Relaxed structures from a DFT study of the D022 Al3Ti(112) / 7.3 O atoms per nm² / D022 Al3Ti(112) junction

They can include metastable forms and reference structures, such as a clean host or a free molecule. Learned potentials proposed many of the starting structures, and made any amorphous part.

The stack (Al90O6Ti30), relaxed in r2SCAN under constraints:
126
Lattice="7.4091 0 0 -2.9722 11.0895 0 0 0 34" pbc="T T F"
Ti 3.45 0.272 6.5
Al 0.732 1.196 6.5
Al 5.424 2.12 6.5
Al 2.707 3.045 6.5
Ti -0.011 3.969 6.5
Al 4.681 4.893 6.5
Al 1.964 5.817 6.5
Al -0.754 6.741 6.5
Ti 3.938 7.665 6.5
Al 1.221 8.589 6.5
Al -1.497 9.513 6.5
Al 3.195 10.438 6.5
Al 5.18 0.403 8.786
Al 2.463 1.327 8.786
Al -0.255 2.251 8.786
Ti 4.437 3.175 8.786
Al 1.72 4.099 8.786
Al -0.998 5.023 8.786
Al 3.694 5.947 8.786
Ti 0.976 6.871 8.786
Al -1.741 7.796 8.786
Al 2.951 8.72 8.786
Al 0.233 9.644 8.786
Ti -2.484 10.568 8.786
Al 6.9 0.547 11.067
Al 4.185 1.476 11.071
Ti 1.473 2.389 11.114
Al 6.178 3.311 11.09
Al 3.45 4.228 11.082
Al 0.732 5.144 11.083
Ti 5.426 6.071 11.092
Al 2.714 6.997 11.059
Al -0.011 7.921 11.071
Al 4.675 8.842 11.063
Ti 1.958 9.779 11.068
Al -0.767 10.704 11.064
Al 1.719 8.035 13.306
Al 3.639 9.931 13.295
Al 0.925 10.925 13.286
Al 1.211 0.708 13.354
Ti 5.926 1.619 13.384
Al 3.206 2.531 13.408
Al 0.477 3.459 13.426
Al 5.19 4.359 13.378
Ti 2.452 5.262 13.376
Al -0.231 6.192 13.36
Al 4.415 7.102 13.359
Ti -1.015 8.96 13.36
Al 0.709 9.308 15.416
Al -2.109 10.209 15.466
Al -1.263 7.265 15.571
Ti 3.428 8.3 15.586
Al 2.672 11.066 15.578
Ti 2.934 0.746 15.744
Al 0.226 1.762 15.74
Al 4.248 5.3 15.664
Al 4.915 2.611 15.752
Al 2.216 3.502 15.756
Ti -0.491 4.531 15.8
Al 1.52 6.335 15.753
O 3.212 6.477 16.59
O 1.405 8.166 16.66
O -1.134 8.135 17.234
O 3.781 8.775 17.549
Al -0.606 9.99 17.817
Al 4.573 0.644 18.076
Al 1.843 1.562 18.139
Al 6.534 2.438 18.148
Ti 4.236 10.809 18.057
Ti 3.81 3.334 18.165
Al 1.116 4.214 18.152
Al 5.83 5.045 18.249
Ti 0.19 6.926 18.151
Al 2.134 8.908 18.235
Al 3.237 5.888 18.305
Al 5.013 7.932 18.513
O 2.051 7.153 18.844
O 0.394 8.936 19.003
Al 3.603 1.648 20.445
Al 6.343 0.775 20.46
Ti 0.886 2.589 20.48
Al 5.598 3.486 20.501
Al 0.16 5.311 20.541
Ti 4.94 6.303 20.518
Al -1.37 10.973 20.45
Al 2.932 4.357 20.566
Al -0.49 8.129 20.59
Ti 1.408 10.093 20.574
Al 2.292 7.204 20.667
Al 4.11 9.148 20.652
Al 0.655 0.902 22.783
Ti 5.35 1.811 22.768
Al 2.641 2.735 22.801
Al -0.067 3.65 22.808
Al 4.629 4.567 22.815
Ti 1.914 5.513 22.781
Al -0.789 6.426 22.832
Al 1.163 8.298 22.81
Ti -1.538 9.234 22.791
Al 0.399 11.086 22.817
Al 3.947 7.341 22.863
Al 3.129 10.163 22.852
Al 5.121 0.106 25.1
Ti 2.404 1.03 25.1
Al -0.314 1.954 25.1
Al 4.378 2.878 25.1
Al 1.661 3.802 25.1
Ti -1.057 4.726 25.1
Al 3.635 5.65 25.1
Al 0.918 6.575 25.1
Al -1.8 7.499 25.1
Ti 2.892 8.423 25.1
Al 0.175 9.347 25.1
Al -2.543 10.271 25.1
Ti 6.851 0.236 27.386
Al 4.134 1.16 27.386
Al 1.417 2.084 27.386
Al 6.108 3.008 27.386
Ti 3.391 3.933 27.386
Al 0.674 4.857 27.386
Al 5.365 5.781 27.386
Al 2.648 6.705 27.386
Ti -0.069 7.629 27.386
Al 4.622 8.553 27.386
Al 1.905 9.477 27.386
Al -0.812 10.401 27.386

The stack (Al90O6Ti30), relaxed in r2SCAN under constraints:
126
Lattice="7.4091 0 0 -2.9722 11.0895 0 0 0 34" pbc="T T F"
Ti 3.45 0.272 6.5
Al 0.732 1.196 6.5
Al 5.424 2.12 6.5
Al 2.707 3.045 6.5
Ti -0.011 3.969 6.5
Al 4.681 4.893 6.5
Al 1.964 5.817 6.5
Al -0.754 6.741 6.5
Ti 3.938 7.665 6.5
Al 1.221 8.589 6.5
Al -1.497 9.513 6.5
Al 3.195 10.438 6.5
Al 5.18 0.403 8.786
Al 2.463 1.327 8.786
Al -0.255 2.251 8.786
Ti 4.437 3.175 8.786
Al 1.72 4.099 8.786
Al -0.998 5.023 8.786
Al 3.694 5.947 8.786
Ti 0.976 6.871 8.786
Al -1.741 7.796 8.786
Al 2.951 8.72 8.786
Al 0.233 9.644 8.786
Ti -2.484 10.568 8.786
Al 6.883 0.561 11.043
Al 0.02 7.897 11.043
Al 4.695 8.829 11.02
Al 4.184 1.458 11.088
Ti 1.481 2.384 11.138
Al 6.164 3.326 11.082
Al 3.45 4.247 11.094
Al 0.738 5.158 11.086
Ti 5.433 6.09 11.111
Al 2.723 6.998 11.097
Ti 1.959 9.769 11.085
Al -0.747 10.694 11.056
Ti -0.965 8.887 13.242
Al 3.75 9.879 13.185
Al 1.221 0.667 13.303
Ti 5.879 1.604 13.389
Al 3.249 2.602 13.375
Al 0.448 3.537 13.354
Al 5.183 4.447 13.377
Ti 2.47 5.335 13.434
Al -0.238 6.238 13.415
Al 4.426 7.169 13.429
Al 1.743 8.073 13.388
Al 0.932 10.798 13.372
O 1.432 0.833 15.177
Al -1.667 10.084 15.388
Al 2.783 10.93 15.375
Al 0.082 1.984 15.591
Al 4.915 2.98 15.634
Ti -0.48 4.603 15.736
Al 0.787 8.99 15.708
Ti 3.343 1.008 15.848
Al 2.199 3.716 15.769
Al 4.165 5.519 15.753
Al 1.448 6.361 15.794
Al -1.272 7.267 15.756
Ti 3.442 8.211 15.859
O 4.196 10.143 16.245
O -0.283 10.271 16.571
O 5.053 0.218 16.968
O 0.047 1.446 17.319
Ti 3.71 3.455 18.12
Al 5.721 5.311 18.147
Al 6.434 2.679 18.242
Al 1.029 4.447 18.18
Al 3.015 6.168 18.168
Ti 0.238 7.118 18.185
Ti 3.866 10.713 18.152
Al 1.648 1.686 18.288
Al 4.983 7.949 18.269
Al -0.292 9.752 18.31
Al 2.263 8.715 18.372
Al 4.415 0.86 18.503
O -1.595 10.956 18.663
Al 5.432 3.627 20.534
Al 2.742 4.549 20.507
Al 0.002 5.465 20.507
Ti 4.708 6.361 20.509
Ti 1.279 10.102 20.541
Al -1.49 11.074 20.545
Al 6.229 0.898 20.56
Ti 0.748 2.8 20.617
Al 1.988 7.256 20.563
Al -0.698 8.18 20.563
Al 3.942 9.127 20.557
Al 3.398 1.838 20.654
Al 3.244 0.066 22.849
Al 0.505 1.01 22.845
Ti 5.2 1.934 22.821
Al 4.453 4.702 22.82
Ti 1.739 5.62 22.807
Al -0.97 6.545 22.832
Al 3.73 7.461 22.829
Al 1.006 8.386 22.835
Ti -1.715 9.326 22.781
Al 2.983 10.247 22.829
Al 2.477 2.876 22.868
Al -0.248 3.793 22.853
Al 4.965 0.214 25.121
Ti 2.247 1.138 25.121
Al -0.47 2.062 25.121
Al 4.222 2.987 25.121
Al 1.504 3.911 25.121
Ti -1.213 4.835 25.121
Al 3.479 5.759 25.121
Al 0.761 6.683 25.121
Al -1.956 7.607 25.121
Ti 2.736 8.531 25.121
Al 0.018 9.455 25.121
Al -2.699 10.38 25.121
Ti 6.695 0.345 27.408
Al 3.977 1.269 27.408
Al 1.26 2.193 27.408
Al 5.952 3.117 27.408
Ti 3.234 4.041 27.408
Al 0.517 4.965 27.408
Al 5.209 5.889 27.408
Al 2.491 6.813 27.408
Ti -0.226 7.738 27.408
Al 4.466 8.662 27.408
Al 1.748 9.586 27.408
Al -0.969 10.51 27.408

The stack (Al90O6Ti30), relaxed in r2SCAN under constraints:
126
Lattice="7.4091 0 0 -2.9722 11.0895 0 0 0 34" pbc="T T F"
Ti 3.45 0.272 6.5
Al 0.732 1.196 6.5
Al 5.424 2.12 6.5
Al 2.707 3.045 6.5
Ti -0.011 3.969 6.5
Al 4.681 4.893 6.5
Al 1.964 5.817 6.5
Al -0.754 6.741 6.5
Ti 3.938 7.665 6.5
Al 1.221 8.589 6.5
Al -1.497 9.513 6.5
Al 3.195 10.438 6.5
Al 5.18 0.403 8.786
Al 2.463 1.327 8.786
Al -0.255 2.251 8.786
Ti 4.437 3.175 8.786
Al 1.72 4.099 8.786
Al -0.998 5.023 8.786
Al 3.694 5.947 8.786
Ti 0.976 6.871 8.786
Al -1.741 7.796 8.786
Al 2.951 8.72 8.786
Al 0.233 9.644 8.786
Ti -2.484 10.568 8.786
Al 2.721 6.988 11.042
Al 6.895 0.551 11.06
Al 4.184 1.478 11.068
Ti 1.472 2.39 11.116
Al 6.174 3.32 11.104
Al 3.449 4.231 11.101
Al 0.733 5.149 11.101
Ti 5.435 6.066 11.094
Al -0.012 7.919 11.065
Al 4.676 8.844 11.058
Ti 1.956 9.777 11.059
Al -0.769 10.703 11.055
Al 1.731 8.022 13.249
Al 1.204 0.707 13.333
Al 4.429 7.107 13.318
Al 3.621 9.921 13.284
Al 0.913 10.919 13.265
Ti 5.914 1.616 13.376
Al 3.202 2.535 13.402
Al 0.475 3.468 13.426
Al 5.182 4.373 13.439
Ti 2.462 5.29 13.436
Al -0.23 6.203 13.418
Ti -1.024 8.949 13.353
Al 0.757 9.236 15.337
Al -2.155 10.218 15.41
Ti 3.457 8.186 15.54
Al -1.312 7.233 15.647
Al 2.655 11.056 15.577
Ti 2.928 0.706 15.728
Al 0.204 1.761 15.7
Al 4.892 2.638 15.718
Al 2.215 3.5 15.759
Ti -0.494 4.493 15.796
Al 4.176 5.411 15.774
Al 1.5 6.274 15.779
O 1.54 8.08 16.573
O -0.99 8.157 17.237
O 3.941 8.763 17.474
Al -0.464 9.981 17.656
Ti 4.259 10.929 17.939
Al 4.609 0.756 18.02
Al 1.875 1.663 18.059
Al 6.568 2.525 18.107
Ti 3.856 3.425 18.121
Al 1.162 4.301 18.139
Al 2.31 8.975 18.101
Al 5.884 5.145 18.23
Al 3.332 5.957 18.239
Ti 0.326 7.022 18.25
Al 5.167 8.036 18.576
O 2.214 7.247 18.795
O 0.685 9.165 18.799
O -1.738 9.846 18.961
Al 6.303 0.705 20.428
Al 3.559 1.58 20.426
Ti 0.866 2.508 20.462
Al 5.566 3.437 20.48
Al 2.893 4.329 20.521
Al 0.151 5.231 20.536
Ti 4.893 6.265 20.541
Al -1.392 10.854 20.517
Al 2.178 7.093 20.646
Ti 1.388 9.992 20.587
Al -0.444 7.905 20.775
Al 3.974 8.981 20.809
Al 0.61 0.829 22.805
Ti 5.314 1.735 22.765
Al 2.606 2.654 22.791
Al -0.1 3.56 22.818
Al 4.583 4.481 22.82
Ti 1.875 5.418 22.805
Ti -1.594 9.159 22.817
Al 0.366 11.005 22.842
Al -0.829 6.32 22.874
Al 3.893 7.229 22.911
Al 1.171 8.225 22.885
Al 3.082 10.124 22.916
Al 5.081 0.025 25.128
Ti 2.363 0.949 25.128
Al -0.354 1.873 25.128
Al 4.338 2.798 25.128
Al 1.62 3.722 25.128
Ti -1.097 4.646 25.128
Al 3.595 5.57 25.128
Al 0.877 6.494 25.128
Al -1.84 7.418 25.128
Ti 2.852 8.342 25.128
Al 0.134 9.266 25.128
Al -2.583 10.191 25.128
Ti 6.811 0.156 27.414
Al 4.094 1.08 27.414
Al 1.376 2.004 27.414
Al 6.068 2.928 27.414
Ti 3.351 3.852 27.414
Al 0.633 4.776 27.414
Al 5.325 5.7 27.414
Al 2.607 6.624 27.414
Ti -0.11 7.549 27.414
Al 4.582 8.473 27.414
Al 1.864 9.397 27.414
Al -0.853 10.321 27.414

The stack (Al90O6Ti30), relaxed in r2SCAN under constraints:
126
Lattice="7.4091 0 0 -2.9722 11.0895 0 0 0 34" pbc="T T F"
Ti 3.45 0.272 6.5
Al 0.732 1.196 6.5
Al 5.424 2.12 6.5
Al 2.707 3.045 6.5
Ti -0.011 3.969 6.5
Al 4.681 4.893 6.5
Al 1.964 5.817 6.5
Al -0.754 6.741 6.5
Ti 3.938 7.665 6.5
Al 1.221 8.589 6.5
Al -1.497 9.513 6.5
Al 3.195 10.438 6.5
Al 5.18 0.403 8.786
Al 2.463 1.327 8.786
Al -0.255 2.251 8.786
Ti 4.437 3.175 8.786
Al 1.72 4.099 8.786
Al -0.998 5.023 8.786
Al 3.694 5.947 8.786
Ti 0.976 6.871 8.786
Al -1.741 7.796 8.786
Al 2.951 8.72 8.786
Al 0.233 9.644 8.786
Ti -2.484 10.568 8.786
Al 6.896 0.551 11.066
Al 4.182 1.478 11.075
Ti 1.472 2.388 11.116
Al 6.175 3.314 11.097
Al 3.451 4.228 11.098
Al 0.742 5.137 11.07
Ti 5.427 6.072 11.098
Al 2.713 6.995 11.057
Al -0.016 7.928 11.056
Al 4.672 8.844 11.061
Ti 1.955 9.78 11.066
Al -0.768 10.707 11.063
Al -0.24 6.179 13.3
Al 1.721 8.054 13.282
Al 3.634 9.929 13.289
Al 0.921 10.924 13.289
Al 1.209 0.707 13.355
Ti 5.924 1.62 13.391
Al 3.199 2.533 13.422
Al 0.49 3.451 13.432
Al 5.184 4.356 13.403
Ti 2.462 5.283 13.425
Al 4.412 7.117 13.358
Ti -1.01 8.963 13.351
Al 0.726 9.291 15.425
Al -2.149 10.196 15.444
Al -1.272 7.253 15.5
Al 1.333 6.397 15.573
Ti 3.407 8.253 15.595
Al 2.658 11.059 15.571
Al 4.221 5.31 15.706
Ti 2.913 0.717 15.75
Al 0.222 1.753 15.75
Al 4.888 2.598 15.751
Al 2.208 3.541 15.772
Ti -0.519 4.492 15.779
O 1.423 8.066 16.644
O 3.776 6.638 16.894
O -1.207 8.071 17.188
O 3.731 8.886 17.606
Al -0.67 9.902 17.81
Ti 4.208 10.809 18.046
Al 4.519 0.565 18.087
Al 1.821 1.493 18.146
Al 1.042 4.114 18.144
Ti 0.133 6.829 18.087
Al 6.477 2.351 18.156
Ti 3.763 3.249 18.169
Al 5.813 4.917 18.276
Al 3.117 5.721 18.32
Al 4.828 7.619 18.258
Al 2.074 8.841 18.265
O 1.992 7.059 18.81
O 0.311 8.816 18.977
Al 3.555 1.556 20.447
Al -1.429 10.888 20.42
Al 6.297 0.668 20.462
Ti 0.835 2.5 20.468
Al 5.55 3.393 20.511
Al 0.112 5.233 20.53
Ti 4.883 6.206 20.507
Al -0.581 8.045 20.529
Al 2.894 4.254 20.58
Al 2.247 7.117 20.641
Al 4.087 9.014 20.574
Ti 1.348 9.998 20.565
Al 0.604 0.803 22.765
Ti 5.298 1.713 22.757
Al 2.588 2.636 22.793
Al -0.117 3.555 22.796
Al 4.577 4.474 22.808
Ti 1.859 5.422 22.764
Al -0.848 6.334 22.81
Al 3.891 7.248 22.841
Al 1.101 8.2 22.78
Ti -1.592 9.134 22.761
Al 3.086 10.053 22.814
Al 0.348 10.983 22.803
Al 5.068 0.008 25.081
Ti 2.351 0.932 25.081
Al -0.367 1.856 25.081
Al 4.325 2.78 25.081
Al 1.608 3.704 25.081
Ti -1.11 4.629 25.081
Al 3.582 5.553 25.081
Al 0.865 6.477 25.081
Al -1.853 7.401 25.081
Ti 2.839 8.325 25.081
Al 0.122 9.249 25.081
Al -2.596 10.173 25.081
Ti 6.798 0.138 27.368
Al 4.081 1.063 27.368
Al 1.364 1.987 27.368
Al 6.055 2.911 27.368
Ti 3.338 3.835 27.368
Al 0.621 4.759 27.368
Al 5.312 5.683 27.368
Al 2.595 6.607 27.368
Ti -0.122 7.531 27.368
Al 4.569 8.456 27.368
Al 1.852 9.38 27.368
Al -0.865 10.304 27.368

The stack (Al90O6Ti30), relaxed in r2SCAN under constraints:
126
Lattice="7.4091 0 0 -2.9722 11.0895 0 0 0 34" pbc="T T F"
Ti 3.45 0.272 6.5
Al 0.732 1.196 6.5
Al 5.424 2.12 6.5
Al 2.707 3.045 6.5
Ti -0.011 3.969 6.5
Al 4.681 4.893 6.5
Al 1.964 5.817 6.5
Al -0.754 6.741 6.5
Ti 3.938 7.665 6.5
Al 1.221 8.589 6.5
Al -1.497 9.513 6.5
Al 3.195 10.438 6.5
Al 5.18 0.403 8.786
Al 2.463 1.327 8.786
Al -0.255 2.251 8.786
Ti 4.437 3.175 8.786
Al 1.72 4.099 8.786
Al -0.998 5.023 8.786
Al 3.694 5.947 8.786
Ti 0.976 6.871 8.786
Al -1.741 7.796 8.786
Al 2.951 8.72 8.786
Al 0.233 9.644 8.786
Ti -2.484 10.568 8.786
Al 6.906 0.54 11.083
Al 4.189 1.465 11.075
Ti 1.478 2.384 11.095
Al 6.176 3.306 11.081
Al 3.458 4.22 11.079
Al 0.735 5.145 11.059
Ti 5.43 6.066 11.072
Al 2.704 7.002 11.05
Al -0.024 7.935 11.081
Al 4.67 8.854 11.075
Ti 1.959 9.779 11.088
Al -0.76 10.709 11.085
Al -0.229 6.169 13.32
Al 4.416 7.12 13.294
Al 1.714 8.03 13.323
Al 0.931 10.902 13.332
Al 1.217 0.693 13.381
Ti 5.925 1.606 13.395
Al 3.206 2.537 13.388
Al 0.493 3.434 13.379
Al 5.187 4.358 13.369
Ti 2.46 5.278 13.356
Ti -1.037 8.985 13.434
Al 3.669 9.937 13.36
Al -1.273 7.183 15.499
Ti 3.418 8.128 15.54
Al 0.761 9.204 15.479
Al 4.172 5.366 15.648
Al 1.429 6.312 15.638
Ti 2.988 0.929 15.676
Al 0.235 1.776 15.715
Al 4.936 2.703 15.708
Al 2.196 3.603 15.706
Ti -0.493 4.456 15.681
Al -2.054 10.183 15.674
Al 2.701 11.036 15.7
O -1.347 7.287 17.328
O 0.753 9.05 17.322
O -1.92 9.735 17.539
O 3.407 8.062 17.553
Al -0.293 10.475 17.788
Al 1.917 1.998 18.025
Al 4.691 1.119 18.066
Al 6.632 2.845 18.084
Ti 3.943 3.755 18.051
Al 1.178 4.643 18.09
Al 5.884 5.531 18.096
Al 2.369 9.472 18.129
Ti 7.29 0.187 18.188
Al 3.161 6.286 18.165
Ti 0.48 7.265 18.189
Al 5.018 8.255 18.44
O 1.441 8.484 19.521
O -0.327 10.176 19.562
Ti 0.969 2.92 20.439
Al 6.385 1.171 20.506
Al 3.685 2.078 20.466
Al 5.658 3.874 20.455
Al 2.969 4.735 20.481
Al 0.221 5.637 20.494
Ti 4.952 6.665 20.545
Al -0.533 8.57 20.54
Al 1.675 0.264 20.604
Ti 1.494 10.456 20.573
Al 2.381 7.418 20.654
Al 4.177 9.479 20.675
Al 3.41 0.355 22.822
Ti 5.397 2.181 22.792
Al 2.693 3.107 22.802
Al -0.022 4.011 22.796
Al 4.671 4.933 22.807
Ti 1.941 5.87 22.791
Al -0.745 6.785 22.823
Al 0.694 1.272 22.855
Al 3.962 7.704 22.873
Al 1.219 8.635 22.855
Ti -1.507 9.577 22.857
Al 3.167 10.505 22.865
Al 5.166 0.462 25.119
Ti 2.449 1.386 25.119
Al -0.269 2.31 25.119
Al 4.423 3.234 25.119
Al 1.706 4.159 25.119
Ti -1.012 5.083 25.119
Al 3.68 6.007 25.119
Al 0.962 6.931 25.119
Al -1.755 7.855 25.119
Ti 2.937 8.779 25.119
Al 0.219 9.703 25.119
Al -2.498 10.627 25.119
Ti 6.896 0.592 27.405
Al 4.179 1.517 27.405
Al 1.461 2.441 27.405
Al 6.153 3.365 27.405
Ti 3.436 4.289 27.405
Al 0.718 5.213 27.405
Al 5.41 6.137 27.405
Al 2.693 7.061 27.405
Ti -0.025 7.985 27.405
Al 4.667 8.91 27.405
Al 1.95 9.834 27.405
Al -0.768 10.758 27.405

The stack (Al90O6Ti30), relaxed in r2SCAN under constraints:
126
Lattice="7.4091 0 0 -2.9722 11.0895 0 0 0 34" pbc="T T F"
Ti 3.45 0.272 6.5
Al 0.732 1.196 6.5
Al 5.424 2.12 6.5
Al 2.707 3.045 6.5
Ti -0.011 3.969 6.5
Al 4.681 4.893 6.5
Al 1.964 5.817 6.5
Al -0.754 6.741 6.5
Ti 3.938 7.665 6.5
Al 1.221 8.589 6.5
Al -1.497 9.513 6.5
Al 3.195 10.438 6.5
Al 5.18 0.403 8.786
Al 2.463 1.327 8.786
Al -0.255 2.251 8.786
Ti 4.437 3.175 8.786
Al 1.72 4.099 8.786
Al -0.998 5.023 8.786
Al 3.694 5.947 8.786
Ti 0.976 6.871 8.786
Al -1.741 7.796 8.786
Al 2.951 8.72 8.786
Al 0.233 9.644 8.786
Ti -2.484 10.568 8.786
Al 2.707 6.994 11.031
Al 4.674 8.85 11.049
Al 6.903 0.554 11.081
Al 4.187 1.477 11.081
Ti 1.475 2.394 11.128
Al 6.179 3.312 11.104
Al 3.451 4.226 11.105
Al 0.738 5.139 11.079
Ti 5.438 6.057 11.059
Al -0.018 7.93 11.056
Ti 1.959 9.782 11.063
Al -0.77 10.713 11.072
Al 4.427 7.104 13.24
Al 1.706 8.064 13.246
Al -0.234 6.184 13.321
Al 3.648 9.938 13.305
Al 0.928 10.908 13.291
Al 1.211 0.697 13.386
Ti 5.919 1.601 13.413
Al 3.202 2.532 13.433
Al 0.477 3.458 13.449
Al 5.185 4.357 13.412
Ti 2.461 5.307 13.442
Ti -1.03 8.953 13.369
Ti 3.457 8.137 15.399
Al 0.687 9.256 15.397
Al -1.33 7.188 15.473
Al -2.086 10.122 15.559
Ti 2.941 0.774 15.731
Al 0.213 1.748 15.748
Al 4.167 5.29 15.721
Al 1.379 6.311 15.687
Al 2.706 10.964 15.7
Al 4.916 2.619 15.755
Al 2.179 3.528 15.776
Ti -0.55 4.536 15.823
O 1.443 8.015 16.573
O 3.862 7.585 17.277
O -0.926 8.514 17.615
Al 2.568 8.906 17.834
Al -0.39 10.24 17.867
Ti 0.015 0.081 18.082
Al 4.705 0.816 18.081
Al 1.965 1.809 18.125
Ti 3.869 3.585 18.122
Al 1.164 4.449 18.137
Al 6.589 2.672 18.154
Ti 0.284 7.093 18.214
Al 5.878 5.236 18.308
Al 3.247 6.14 18.347
Al 5.102 7.945 18.57
O 1.293 9.98 18.568
O 2.067 7.485 18.916
O 4.015 9.391 18.86
Al 1.658 0.011 20.531
Al 6.309 0.914 20.514
Al 3.612 1.809 20.505
Ti 0.884 2.713 20.5
Al 5.589 3.622 20.547
Al 2.898 4.509 20.578
Al 0.154 5.416 20.576
Ti 4.879 6.369 20.644
Ti 1.302 10.193 20.587
Al 2.187 7.333 20.735
Al -0.529 8.154 20.747
Al 4.094 9.199 20.735
Al 0.628 1.032 22.843
Ti 5.324 1.949 22.834
Ti 1.873 5.625 22.834
Al 3.332 0.133 22.88
Al 2.614 2.863 22.851
Al -0.09 3.766 22.857
Al 4.589 4.684 22.872
Al -0.835 6.536 22.899
Al 3.889 7.45 22.938
Al 1.12 8.43 22.907
Ti -1.594 9.366 22.863
Al 3.088 10.313 22.88
Al 5.085 0.233 25.16
Ti 2.367 1.157 25.16
Al -0.35 2.082 25.16
Al 4.342 3.006 25.16
Al 1.624 3.93 25.16
Ti -1.093 4.854 25.16
Al 3.599 5.778 25.16
Al 0.881 6.702 25.16
Al -1.836 7.626 25.16
Ti 2.856 8.55 25.16
Al 0.138 9.475 25.16
Al -2.579 10.399 25.16
Ti 6.815 0.364 27.446
Al 4.098 1.288 27.446
Al 1.38 2.212 27.446
Al 6.072 3.136 27.446
Ti 3.355 4.06 27.446
Al 0.637 4.984 27.446
Al 5.329 5.908 27.446
Al 2.612 6.833 27.446
Ti -0.106 7.757 27.446
Al 4.586 8.681 27.446
Al 1.868 9.605 27.446
Al -0.849 10.529 27.446

The stack (Al90O6Ti30), relaxed in r2SCAN under constraints:
126
Lattice="7.4091 0 0 -2.9722 11.0895 0 0 0 34" pbc="T T F"
Ti 3.45 0.272 6.5
Al 0.732 1.196 6.5
Al 5.424 2.12 6.5
Al 2.707 3.045 6.5
Ti -0.011 3.969 6.5
Al 4.681 4.893 6.5
Al 1.964 5.817 6.5
Al -0.754 6.741 6.5
Ti 3.938 7.665 6.5
Al 1.221 8.589 6.5
Al -1.497 9.513 6.5
Al 3.195 10.438 6.5
Al 5.18 0.403 8.786
Al 2.463 1.327 8.786
Al -0.255 2.251 8.786
Ti 4.437 3.175 8.786
Al 1.72 4.099 8.786
Al -0.998 5.023 8.786
Al 3.694 5.947 8.786
Ti 0.976 6.871 8.786
Al -1.741 7.796 8.786
Al 2.951 8.72 8.786
Al 0.233 9.644 8.786
Ti -2.484 10.568 8.786
Al 2.723 6.987 11.034
Al 6.9 0.551 11.072
Al 4.188 1.476 11.074
Ti 1.474 2.393 11.121
Al 6.18 3.314 11.1
Al 3.452 4.229 11.097
Al 0.734 5.151 11.099
Ti 5.439 6.064 11.084
Al -0.012 7.923 11.063
Al 4.678 8.847 11.062
Ti 1.961 9.779 11.062
Al -0.768 10.706 11.062
Al 1.734 8.027 13.234
Al 4.441 7.103 13.303
Al 3.625 9.928 13.303
Al 0.918 10.917 13.272
Al 1.209 0.703 13.354
Ti 5.916 1.602 13.402
Al 3.206 2.532 13.41
Al 0.472 3.467 13.431
Al 5.191 4.359 13.414
Ti 2.462 5.296 13.427
Al -0.237 6.207 13.406
Ti -1.023 8.956 13.357
Al 0.775 9.214 15.335
Ti 3.459 8.156 15.495
Al -2.153 10.205 15.464
Al -1.303 7.264 15.639
Ti 2.951 0.734 15.722
Al 0.197 1.767 15.723
Al 4.899 2.643 15.738
Al 2.199 3.518 15.749
Al 4.187 5.349 15.697
Al 1.459 6.274 15.742
Al 2.665 10.997 15.707
Ti -0.517 4.517 15.804
O 1.545 8.008 16.562
O -0.947 8.23 17.225
O 3.929 7.951 17.473
Al -0.399 10.056 17.619
Al 1.917 1.772 18.047
Al 2.474 8.971 18.05
Ti 4.303 11.081 18.043
Al 4.608 0.907 18.054
Al 6.579 2.647 18.105
Ti 3.86 3.608 18.1
Al 1.194 4.41 18.121
Al 3.41 6.207 18.209
Al 5.941 5.22 18.292
Ti 0.339 7.11 18.254
Al -2.134 8.102 18.641
O 0.824 9.316 18.701
O 2.149 7.284 18.911
O -1.711 9.905 18.883
Al 3.554 1.676 20.445
Al 6.3 0.797 20.459
Ti 0.87 2.591 20.46
Al 5.566 3.523 20.5
Al 2.901 4.425 20.536
Ti 1.388 10.067 20.546
Al -1.393 10.922 20.519
Al 0.154 5.303 20.571
Ti 4.909 6.333 20.604
Al 2.186 7.175 20.722
Al -0.434 7.982 20.825
Al 3.982 9.065 20.79
Al 0.619 0.919 22.823
Ti 5.317 1.825 22.781
Al 2.611 2.743 22.807
Al -0.092 3.641 22.836
Al 4.588 4.569 22.843
Ti 1.877 5.504 22.823
Ti -1.595 9.252 22.831
Al 3.349 0 22.851
Al -0.83 6.404 22.906
Al 3.894 7.326 22.936
Al 1.169 8.322 22.916
Al 3.09 10.21 22.914
Al 5.086 0.114 25.147
Ti 2.368 1.038 25.147
Al -0.349 1.962 25.147
Al 4.343 2.886 25.147
Al 1.625 3.81 25.147
Ti -1.092 4.734 25.147
Al 3.6 5.658 25.147
Al 0.882 6.583 25.147
Al -1.835 7.507 25.147
Ti 2.857 8.431 25.147
Al 0.139 9.355 25.147
Al -2.578 10.279 25.147
Ti 6.816 0.244 27.433
Al 4.099 1.168 27.433
Al 1.381 2.092 27.433
Al 6.073 3.016 27.433
Ti 3.356 3.941 27.433
Al 0.638 4.865 27.433
Al 5.33 5.789 27.433
Al 2.613 6.713 27.433
Ti -0.105 7.637 27.433
Al 4.587 8.561 27.433
Al 1.87 9.485 27.433
Al -0.848 10.409 27.433
